Relaxed structures: C2/c Cu6Sn5(100) on Pnma Ni2Si(001)

1 cell of Cu6Sn5(100) on 4 of Ni2Si(001), with [010] along [010]; the film is strained by +2.2% and +0.0% in the plane and −0.7% along its normal. The learned potential PET-MAD placed the film on the substrate, for up to three pairs of terminations. DFT then relaxed up to 6 Å on each side of the interface, with the rest of the substrate held and the rest of the film rigid, and the same atoms of each slab alone.

The interface (36 Cu, 64 Ni, 32 Si and 30 Sn atoms), relaxed in r2SCAN+rVV10:
162
Lattice="7.396 0 0 0 9.8257 0 0 0 43.2" pbc="T T F"
Ni 0.923 4.707 7.02
Ni 4.621 4.707 7.02
Ni 0.923 9.62 7.02
Ni 4.621 9.62 7.02
Si 2.772 0.964 7.503
Si 6.47 0.964 7.503
Si 2.772 5.877 7.503
Si 6.47 5.877 7.503
Ni 2.771 3.278 7.882
Ni 6.469 3.278 7.882
Ni 2.771 8.191 7.882
Ni 6.469 8.191 7.882
Ni 0.923 1.688 8.677
Ni 4.621 1.688 8.677
Ni 0.923 6.601 8.677
Ni 4.621 6.601 8.677
Si 0.924 3.917 9.103
Si 4.622 3.917 9.103
Si 0.924 8.83 9.103
Si 4.622 8.83 9.103
Ni 2.771 0.258 9.791
Ni 6.469 0.258 9.791
Ni 2.771 5.171 9.791
Ni 6.469 5.171 9.791
Ni 2.772 2.707 10.344
Ni 6.47 2.707 10.344
Ni 2.772 7.62 10.344
Ni 6.47 7.62 10.344
Si 0.924 1.476 10.982
Si 4.622 1.476 10.982
Si 0.924 6.389 10.982
Si 4.622 6.389 10.982
Ni 0.923 4.104 11.375
Ni 4.621 4.104 11.375
Ni 0.923 9.017 11.375
Ni 4.621 9.017 11.375
Ni 2.773 0.84 12.209
Ni 6.471 0.84 12.209
Ni 2.773 5.753 12.209
Ni 6.471 5.753 12.209
Si 2.773 3.483 12.589
Si 6.471 3.483 12.589
Si 2.773 8.396 12.589
Si 6.471 8.396 12.589
Ni 0.924 2.246 13.235
Ni 4.622 2.246 13.235
Ni 0.924 7.159 13.235
Ni 4.622 7.159 13.235
Ni 0.924 4.702 13.843
Ni 4.622 4.702 13.843
Ni 0.924 9.615 13.843
Ni 4.622 9.615 13.843
Si 2.773 1.026 14.49
Si 6.471 1.026 14.49
Si 2.773 5.939 14.49
Si 6.471 5.939 14.49
Ni 2.774 3.297 14.86
Ni 6.472 3.302 14.859
Ni 2.773 8.21 14.86
Ni 6.472 8.214 14.859
Ni 0.927 1.605 15.708
Ni 4.622 1.611 15.713
Ni 0.926 6.524 15.713
Ni 4.62 6.518 15.708
Si 0.927 3.877 16.086
Si 4.618 3.887 16.088
Si 0.93 8.8 16.088
Si 4.62 8.79 16.086
Ni 2.782 0.203 16.744
Ni 6.473 0.195 16.741
Ni 2.766 5.116 16.744
Ni 6.471 5.107 16.74
Ni 6.466 2.646 17.285
Ni 2.78 2.658 17.31
Ni 2.768 7.57 17.311
Ni 6.477 7.559 17.285
Si 0.928 1.438 17.995
Si 4.626 1.426 18.006
Si 0.922 6.338 18.005
Si 4.62 6.349 17.994
Ni 0.898 4.076 18.383
Ni 4.626 4.084 18.39
Ni 0.923 8.998 18.389
Ni 4.651 8.991 18.383
Ni 6.473 0.786 19.225
Ni 6.472 5.698 19.225
Ni 2.783 0.805 19.259
Ni 2.765 5.715 19.26
Si 6.517 3.258 19.525
Si 2.713 3.449 19.521
Si 6.428 8.172 19.524
Si 2.836 8.365 19.522
Ni 1.01 2.22 20.226
Ni 4.51 2.306 20.179
Ni 4.538 7.134 20.224
Ni 1.04 7.219 20.177
Sn 4.81 4.754 21.181
Sn 0.739 9.666 21.182
Cu 6.396 1.769 21.502
Cu 6.548 6.685 21.501
Cu 2.801 3.154 21.961
Cu 2.748 8.066 21.96
Sn 3.96 0.68 22.09
Sn 1.588 5.594 22.089
Sn 0.533 2.853 23.266
Cu 5.147 2.866 23.284
Cu 0.402 7.777 23.285
Sn 5.016 7.765 23.268
Cu 6.478 0.304 23.408
Cu 6.468 5.218 23.407
Cu 2.911 2.146 24.314
Cu 2.638 7.058 24.314
Sn 3.978 4.77 24.534
Sn 1.571 9.683 24.534
Cu 6.531 3.859 25.399
Cu 6.414 8.772 25.401
Sn 5.254 1.415 25.575
Sn 0.295 6.328 25.576
Sn 1.61 3.378 26.339
Sn 3.938 8.292 26.337
Cu 2.801 0.897 26.557
Cu 2.747 5.808 26.558
Sn 5.264 4.886 27.482
Sn 0.286 9.799 27.482
Cu 6.654 2.591 27.551
Cu 6.292 7.502 27.551
Cu 1.575 1.964 28.639
Sn 4.236 1.964 28.638
Cu 2.775 4.423 28.639
Sn 1.312 6.876 28.638
Cu 3.974 6.877 28.638
Cu 2.776 9.333 28.639
Cu 6.651 1.341 29.727
Cu 6.293 6.253 29.727
Sn 0.286 3.955 29.797
Sn 5.263 8.868 29.798
Cu 2.802 3.034 30.719
Cu 2.747 7.945 30.72
Sn 1.61 0.549 30.941
Sn 3.939 5.463 30.94
Sn 5.273 2.558 31.685
Sn 0.278 7.472 31.683
Cu 6.55 0.101 31.897
Cu 6.394 5.015 31.897
Cu 2.926 1.744 32.919
Sn 1.482 3.962 32.86
Cu 2.622 6.66 32.918
Sn 4.072 8.876 32.859
Cu 5.271 1.125 33.886
Cu 6.37 3.578 33.909
Cu 0.28 6.037 33.885
Cu 6.578 8.489 33.911
Sn 0.571 1.019 34.243
Sn 4.98 5.937 34.24
Cu 3.091 0.36 34.997
Cu 2.466 5.275 34.995
Sn 3.796 3.023 35.281
Sn 1.756 7.933 35.284
Cu 6.27 2.191 35.925
Cu 6.68 7.101 35.927
Sn 0.095 4.546 36.218
Sn 5.468 9.463 36.221

The strained slab of C2/c Cu6Sn5(100) alone (36 Cu and 30 Sn atoms), relaxed in r2SCAN+rVV10:
66
Lattice="7.396 0 0 0 9.8257 0 0 0 28.8" pbc="T T F"
Sn 5.612 4.198 6.833
Sn 7.342 9.111 6.834
Cu 6.299 1.669 7.143
Cu 6.649 6.582 7.143
Sn 3.842 0.838 7.707
Sn 1.711 5.751 7.706
Cu 3.093 3.541 8.096
Cu 2.46 8.454 8.097
Sn 0.577 2.821 8.858
Sn 4.975 7.732 8.86
Cu 6.38 0.316 9.168
Cu 5.251 2.754 9.167
Cu 6.566 5.23 9.168
Cu 0.3 7.666 9.167
Cu 2.942 2.104 10.122
Cu 2.608 7.016 10.122
Sn 4.071 4.811 10.228
Sn 1.479 9.724 10.227
Cu 6.562 3.786 11.15
Cu 6.383 8.699 11.15
Sn 5.267 1.341 11.376
Sn 0.283 6.254 11.376
Sn 1.61 3.331 12.097
Sn 3.938 8.244 12.096
Cu 2.801 0.849 12.316
Cu 2.747 5.76 12.316
Sn 5.264 4.838 13.24
Sn 0.286 9.751 13.241
Cu 6.654 2.543 13.31
Cu 6.292 7.455 13.31
Cu 1.575 1.916 14.398
Sn 4.236 1.916 14.397
Cu 2.775 4.375 14.398
Sn 1.312 6.828 14.397
Cu 3.974 6.829 14.397
Cu 2.776 9.285 14.397
Cu 6.651 1.293 15.486
Cu 6.292 6.206 15.485
Sn 0.286 3.907 15.556
Sn 5.263 8.82 15.557
Cu 2.802 2.986 16.477
Cu 2.747 7.897 16.479
Sn 1.61 0.501 16.7
Sn 3.939 5.416 16.699
Sn 5.273 2.51 17.444
Sn 0.278 7.424 17.442
Cu 6.549 0.053 17.656
Cu 6.394 4.967 17.655
Sn 1.482 3.915 18.619
Sn 4.072 8.828 18.618
Cu 2.926 1.697 18.677
Cu 2.622 6.612 18.676
Cu 5.271 1.078 19.644
Cu 0.28 5.989 19.643
Cu 6.37 3.531 19.668
Cu 6.578 8.441 19.67
Sn 0.571 0.971 20.002
Sn 4.98 5.889 19.999
Cu 3.091 0.313 20.755
Cu 2.466 5.227 20.753
Sn 3.795 2.975 21.04
Sn 1.756 7.886 21.042
Cu 6.27 2.143 21.684
Cu 6.68 7.053 21.686
Sn 0.094 4.498 21.977
Sn 5.468 9.415 21.979

The interface (36 Cu, 64 Ni, 32 Si and 30 Sn atoms), relaxed in r2SCAN+rVV10:
162
Lattice="7.396 0 0 0 9.8257 0 0 0 43.2" pbc="T T F"
Ni 0.923 4.707 7.01
Ni 4.621 4.707 7.01
Ni 0.923 9.62 7.01
Ni 4.621 9.62 7.01
Si 2.772 0.964 7.493
Si 6.47 0.964 7.493
Si 2.772 5.877 7.493
Si 6.47 5.877 7.493
Ni 2.771 3.278 7.872
Ni 6.469 3.278 7.872
Ni 2.771 8.191 7.872
Ni 6.469 8.191 7.872
Ni 0.923 1.688 8.666
Ni 4.621 1.688 8.666
Ni 0.923 6.601 8.666
Ni 4.621 6.601 8.666
Si 0.924 3.917 9.092
Si 4.622 3.917 9.092
Si 0.924 8.83 9.092
Si 4.622 8.83 9.092
Ni 2.771 0.258 9.781
Ni 6.469 0.258 9.781
Ni 2.771 5.171 9.781
Ni 6.469 5.171 9.781
Ni 2.772 2.707 10.334
Ni 6.47 2.707 10.334
Ni 2.772 7.62 10.334
Ni 6.47 7.62 10.334
Si 0.924 1.476 10.972
Si 4.622 1.476 10.972
Si 0.924 6.389 10.972
Si 4.622 6.389 10.972
Ni 0.923 4.104 11.365
Ni 4.621 4.104 11.365
Ni 0.923 9.017 11.365
Ni 4.621 9.017 11.365
Ni 2.773 0.84 12.198
Ni 6.471 0.84 12.198
Ni 2.773 5.753 12.198
Ni 6.471 5.753 12.198
Si 2.773 3.483 12.578
Si 6.471 3.483 12.578
Si 2.773 8.396 12.578
Si 6.471 8.396 12.578
Ni 0.924 2.246 13.225
Ni 4.622 2.246 13.225
Ni 0.924 7.159 13.225
Ni 4.622 7.159 13.225
Ni 0.924 4.702 13.833
Ni 4.622 4.702 13.833
Ni 0.924 9.615 13.833
Ni 4.622 9.615 13.833
Si 2.773 1.026 14.479
Si 6.471 1.026 14.479
Si 2.773 5.939 14.479
Si 6.471 5.939 14.479
Ni 2.776 3.3 14.847
Ni 2.772 8.213 14.847
Ni 6.474 3.297 14.852
Ni 6.47 8.21 14.852
Ni 0.92 1.607 15.705
Ni 4.626 1.614 15.697
Ni 0.921 6.527 15.697
Ni 4.627 6.519 15.705
Si 0.925 3.876 16.075
Si 4.632 3.885 16.077
Si 0.916 8.798 16.076
Si 4.623 8.789 16.075
Ni 2.77 0.194 16.723
Ni 6.457 0.204 16.726
Ni 2.778 5.107 16.723
Ni 6.488 5.117 16.726
Ni 2.797 2.648 17.272
Ni 6.469 2.664 17.323
Ni 2.752 7.561 17.272
Ni 6.476 7.577 17.321
Si 4.615 1.401 17.975
Si 0.933 1.455 18.001
Si 0.934 6.315 17.976
Si 4.617 6.369 18.001
Ni 0.974 4.058 18.373
Ni 4.643 4.103 18.365
Ni 0.907 9.014 18.365
Ni 4.576 8.969 18.373
Ni 2.769 0.766 19.203
Ni 6.466 0.811 19.219
Ni 2.781 5.679 19.203
Ni 6.48 5.728 19.218
Si 2.747 3.239 19.52
Si 2.805 8.151 19.521
Si 6.578 3.498 19.562
Si 6.37 8.408 19.56
Ni 4.777 2.338 20.11
Ni 0.775 7.251 20.112
Ni 0.859 2.195 20.255
Ni 4.691 7.108 20.258
Sn 4.397 4.686 21.235
Sn 1.155 9.6 21.235
Cu 2.952 1.707 21.461
Cu 2.6 6.618 21.463
Sn 5.381 0.806 21.997
Cu 6.565 3.222 22.028
Sn 0.173 5.718 21.998
Cu 6.386 8.135 22.028
Sn 1.486 2.596 23.25
Sn 4.069 7.51 23.247
Cu 2.957 0.274 23.439
Cu 2.598 5.186 23.439
Cu 6.461 2.04 24.299
Cu 6.488 6.952 24.299
Cu 0.216 4.544 24.386
Sn 4.973 4.457 24.416
Sn 0.582 9.369 24.417
Cu 5.339 9.457 24.386
Cu 2.53 3.888 25.508
Cu 3.026 8.802 25.507
Sn 4.038 1.621 25.554
Sn 1.517 6.534 25.553
Cu 6.503 0.647 26.433
Cu 6.448 5.559 26.435
Sn 0.244 3.078 26.654
Sn 5.311 7.989 26.655
Sn 1.613 0.174 27.425
Sn 3.941 5.088 27.423
Cu 2.75 2.604 27.644
Cu 2.804 7.518 27.644
Sn 5.267 1.681 28.568
Cu 6.295 4.298 28.637
Sn 0.289 6.595 28.568
Cu 6.657 9.212 28.637
Cu 2.778 1.219 29.725
Sn 1.315 3.672 29.724
Cu 3.977 3.673 29.724
Cu 2.779 6.129 29.725
Cu 1.578 8.585 29.725
Sn 4.239 8.585 29.724
Cu 6.295 3.049 30.813
Cu 6.654 7.963 30.813
Sn 0.289 0.751 30.883
Sn 5.266 5.664 30.884
Cu 2.803 4.768 31.788
Cu 2.752 9.68 31.788
Sn 3.977 2.244 32.04
Sn 1.577 7.158 32.042
Sn 0.319 4.256 32.742
Sn 5.239 9.168 32.744
Cu 6.455 1.774 32.998
Cu 6.493 6.686 32.998
Cu 2.621 3.453 33.905
Cu 2.937 8.366 33.906
Sn 1.474 0.713 34.039
Sn 4.083 5.626 34.038
Cu 6.35 0.256 35.016
Cu 0.328 2.855 35.027
Cu 6.608 5.169 35.016
Cu 5.228 7.765 35.025
Sn 5.109 2.75 35.183
Sn 0.446 7.665 35.186
Cu 2.676 2.117 35.921
Cu 2.881 7.032 35.922
Sn 1.725 4.706 36.26
Sn 3.837 9.618 36.263

The strained slab of C2/c Cu6Sn5(100) alone (36 Cu and 30 Sn atoms), relaxed in r2SCAN+rVV10:
66
Lattice="7.396 0 0 0 9.8257 0 0 0 28" pbc="T T F"
Sn 3.888 4.069 6.509
Sn 1.674 8.981 6.508
Cu 3.033 1.529 6.585
Cu 2.528 6.442 6.585
Sn 5.486 0.914 7.148
Sn 0.075 5.827 7.148
Cu 6.365 3.442 7.587
Cu 6.594 8.355 7.587
Sn 1.511 2.589 8.343
Sn 4.05 7.502 8.342
Cu 3.003 0.25 8.666
Cu 2.559 5.163 8.665
Cu 6.496 1.958 9.56
Cu 0.251 4.516 9.629
Sn 4.956 4.468 9.589
Cu 6.461 6.87 9.561
Sn 0.606 9.382 9.589
Cu 5.311 9.428 9.629
Sn 4.018 1.586 10.744
Cu 2.553 3.822 10.72
Sn 1.544 6.5 10.744
Cu 3.009 8.736 10.72
Cu 6.506 0.615 11.654
Cu 6.452 5.527 11.656
Sn 0.247 3.045 11.876
Sn 5.315 7.956 11.876
Sn 1.617 0.142 12.646
Sn 3.945 5.055 12.644
Cu 2.753 2.571 12.865
Cu 2.808 7.486 12.865
Sn 5.27 1.649 13.789
Sn 0.293 6.562 13.789
Cu 6.298 4.266 13.858
Cu 6.66 9.18 13.858
Cu 2.781 1.186 14.946
Sn 1.319 3.64 14.945
Cu 3.98 3.64 14.945
Cu 2.782 6.097 14.946
Cu 1.581 8.553 14.946
Sn 4.242 8.553 14.945
Cu 6.299 3.017 16.034
Cu 6.657 7.93 16.034
Sn 0.292 0.718 16.104
Sn 5.269 5.631 16.105
Cu 2.806 4.735 17.01
Cu 2.756 9.647 17.009
Sn 3.98 2.211 17.261
Sn 1.581 7.126 17.263
Sn 0.322 4.223 17.963
Sn 5.242 9.135 17.965
Cu 6.459 1.742 18.219
Cu 6.497 6.654 18.219
Cu 2.624 3.42 19.126
Cu 2.941 8.333 19.127
Sn 1.477 0.68 19.26
Sn 4.086 5.594 19.259
Cu 6.353 0.224 20.237
Cu 0.332 2.822 20.248
Cu 6.611 5.136 20.237
Cu 5.231 7.732 20.246
Sn 5.113 2.717 20.404
Sn 0.45 7.632 20.407
Cu 2.679 2.084 21.142
Cu 2.885 7 21.143
Sn 1.729 4.673 21.482
Sn 3.84 9.586 21.484

The interface (36 Cu, 64 Ni, 32 Si and 30 Sn atoms), relaxed in r2SCAN+rVV10:
162
Lattice="7.396 0 0 0 9.8257 0 0 0 43.2" pbc="T T F"
Ni 0.923 4.707 7.044
Ni 4.621 4.707 7.044
Ni 0.923 9.62 7.044
Ni 4.621 9.62 7.044
Si 2.772 0.964 7.527
Si 6.47 0.964 7.527
Si 2.772 5.877 7.527
Si 6.47 5.877 7.527
Ni 2.771 3.278 7.906
Ni 6.469 3.278 7.906
Ni 2.771 8.191 7.906
Ni 6.469 8.191 7.906
Ni 0.923 1.688 8.701
Ni 4.621 1.688 8.701
Ni 0.923 6.601 8.701
Ni 4.621 6.601 8.701
Si 0.924 3.917 9.127
Si 4.622 3.917 9.127
Si 0.924 8.83 9.127
Si 4.622 8.83 9.127
Ni 2.771 0.258 9.815
Ni 6.469 0.258 9.815
Ni 2.771 5.171 9.815
Ni 6.469 5.171 9.815
Ni 2.772 2.707 10.368
Ni 6.47 2.707 10.368
Ni 2.772 7.62 10.368
Ni 6.47 7.62 10.368
Si 0.924 1.476 11.006
Si 4.622 1.476 11.006
Si 0.924 6.389 11.006
Si 4.622 6.389 11.006
Ni 0.923 4.104 11.399
Ni 4.621 4.104 11.399
Ni 0.923 9.017 11.399
Ni 4.621 9.017 11.399
Ni 2.773 0.84 12.233
Ni 6.471 0.84 12.233
Ni 2.773 5.753 12.233
Ni 6.471 5.753 12.233
Si 2.773 3.483 12.613
Si 6.471 3.483 12.613
Si 2.773 8.396 12.613
Si 6.471 8.396 12.613
Ni 0.924 2.246 13.259
Ni 4.622 2.246 13.259
Ni 0.924 7.159 13.259
Ni 4.622 7.159 13.259
Ni 0.924 4.702 13.867
Ni 4.622 4.702 13.867
Ni 0.924 9.615 13.867
Ni 4.622 9.615 13.867
Si 2.773 1.026 14.514
Si 6.471 1.026 14.514
Si 2.773 5.939 14.514
Si 6.471 5.939 14.514
Ni 2.777 3.301 14.893
Ni 6.466 3.306 14.884
Ni 2.77 8.214 14.891
Ni 6.477 8.219 14.883
Ni 0.923 1.621 15.732
Ni 4.622 1.616 15.724
Ni 0.924 6.529 15.724
Ni 4.624 6.534 15.732
Si 0.929 3.885 16.116
Si 4.615 3.875 16.137
Si 0.931 8.789 16.136
Si 4.617 8.799 16.116
Ni 2.778 5.133 16.75
Ni 2.768 0.221 16.75
Ni 6.475 0.198 16.76
Ni 6.467 5.111 16.761
Ni 6.474 2.653 17.316
Ni 6.468 7.567 17.315
Ni 2.765 2.681 17.387
Ni 2.781 7.593 17.38
Si 0.925 1.402 18.009
Si 4.618 1.422 17.992
Si 0.927 6.339 17.993
Si 4.621 6.318 18.009
Ni 0.933 4.098 18.4
Ni 4.606 4.086 18.444
Ni 0.939 8.995 18.444
Ni 4.613 9.007 18.401
Ni 2.768 5.724 19.248
Ni 2.777 0.802 19.252
Ni 6.465 0.82 19.262
Ni 6.476 5.732 19.262
Si 6.454 3.341 19.497
Si 6.487 8.253 19.499
Si 2.779 3.52 19.707
Si 2.766 8.419 19.7
Ni 1.033 2.245 20.159
Ni 4.549 2.227 20.207
Ni 0.993 7.136 20.213
Ni 4.516 7.156 20.163
Sn 5.187 0.06 21.366
Sn 0.343 4.975 21.375
Cu 6.552 2.348 21.65
Cu 6.387 7.266 21.655
Cu 2.606 0.874 21.785
Cu 2.93 5.788 21.781
Cu 1.573 3.085 22.496
Sn 4.19 3.351 22.479
Cu 3.969 7.997 22.5
Sn 1.351 8.267 22.481
Sn 0.384 1.08 23.586
Cu 6.681 3.774 23.623
Sn 5.154 5.99 23.584
Cu 6.253 8.693 23.623
Cu 2.835 2.07 24.431
Cu 2.704 6.981 24.432
Sn 1.591 4.575 24.732
Sn 3.948 9.489 24.733
Sn 5.266 2.542 25.485
Sn 0.273 7.455 25.483
Cu 6.466 0.147 25.714
Cu 6.469 5.06 25.713
Sn 1.561 1.08 26.587
Sn 3.979 5.992 26.588
Cu 2.95 3.375 26.657
Cu 2.588 8.289 26.657
Cu 6.468 1.543 27.745
Sn 0.532 4.002 27.744
Cu 5.267 4.002 27.745
Cu 6.468 6.458 27.745
Cu 0.27 8.914 27.744
Sn 5.005 8.915 27.744
Cu 2.947 4.625 28.833
Cu 2.589 9.538 28.833
Sn 3.979 2.011 28.903
Sn 1.559 6.923 28.904
Cu 6.495 2.932 29.825
Cu 6.44 7.846 29.826
Sn 0.236 0.502 30.046
Sn 5.303 5.416 30.047
Sn 1.605 3.405 30.816
Sn 3.933 8.317 30.815
Cu 2.742 0.975 31.035
Cu 2.796 5.886 31.035
Sn 5.215 1.96 31.968
Cu 6.699 4.199 31.976
Sn 0.33 6.873 31.966
Cu 6.236 9.11 31.975
Cu 2.726 2.349 33.123
Cu 1.633 4.864 33.074
Cu 2.814 7.261 33.123
Sn 1.227 9.753 33.149
Cu 3.909 9.778 33.073
Sn 4.314 4.84 33.151
Cu 6.212 0.609 34.058
Cu 6.728 5.524 34.057
Sn 0.335 2.982 34.41
Sn 5.204 7.894 34.407
Cu 2.894 3.785 35.139
Cu 2.647 8.699 35.137
Sn 3.69 1.272 35.495
Sn 1.845 6.182 35.497
Cu 6.14 1.912 36.112
Cu 6.793 6.827 36.111
Sn 5.334 4.473 36.178
Sn 0.211 9.388 36.176

The strained slab of C2/c Cu6Sn5(100) alone (36 Cu and 30 Sn atoms), relaxed in r2SCAN+rVV10:
66
Lattice="7.396 0 0 0 9.8257 0 0 0 28" pbc="T T F"
Sn 5.468 0.146 6.551
Sn 0.07 5.059 6.551
Cu 6.556 2.495 6.886
Cu 6.377 7.408 6.886
Sn 4.129 3.194 7.53
Sn 1.408 8.107 7.53
Cu 2.897 0.666 7.784
Cu 1.512 3.264 7.776
Cu 2.64 5.579 7.784
Cu 4.025 8.176 7.776
Sn 0.372 1.133 8.79
Sn 5.165 6.045 8.79
Cu 6.614 3.824 8.915
Cu 6.319 8.737 8.914
Cu 2.797 2.181 9.775
Cu 2.74 7.094 9.775
Sn 1.539 4.637 10.066
Sn 3.998 9.55 10.066
Sn 5.264 2.606 10.752
Sn 0.273 7.519 10.752
Cu 6.502 0.23 11.008
Cu 6.431 5.143 11.009
Sn 1.559 1.126 11.899
Sn 3.978 6.039 11.9
Cu 2.949 3.421 11.969
Cu 2.587 8.335 11.969
Cu 6.466 1.589 13.057
Sn 0.531 4.048 13.056
Cu 5.266 4.048 13.057
Cu 6.467 6.504 13.056
Cu 0.269 8.96 13.056
Sn 5.004 8.961 13.056
Cu 2.946 4.671 14.145
Cu 2.588 9.584 14.144
Sn 3.977 2.057 14.215
Sn 1.558 6.97 14.216
Cu 6.494 2.978 15.137
Cu 6.439 7.892 15.138
Sn 0.235 0.548 15.358
Sn 5.302 5.462 15.358
Sn 1.604 3.451 16.128
Sn 3.932 8.363 16.127
Cu 2.74 1.022 16.347
Cu 2.795 5.933 16.347
Sn 5.214 2.006 17.28
Cu 6.697 4.245 17.288
Sn 0.328 6.92 17.278
Cu 6.234 9.156 17.287
Cu 2.725 2.395 18.435
Cu 1.631 4.91 18.386
Cu 2.812 7.307 18.435
Cu 3.908 9.824 18.384
Sn 4.313 4.886 18.462
Sn 1.226 9.799 18.461
Cu 6.21 0.655 19.37
Cu 6.726 5.571 19.369
Sn 0.334 3.029 19.722
Sn 5.203 7.94 19.719
Cu 2.646 8.745 20.449
Cu 2.893 3.831 20.451
Sn 3.689 1.318 20.806
Sn 1.844 6.228 20.809
Cu 6.139 1.958 21.423
Cu 6.791 6.873 21.423
Sn 5.333 4.519 21.489
Sn 0.21 9.434 21.488
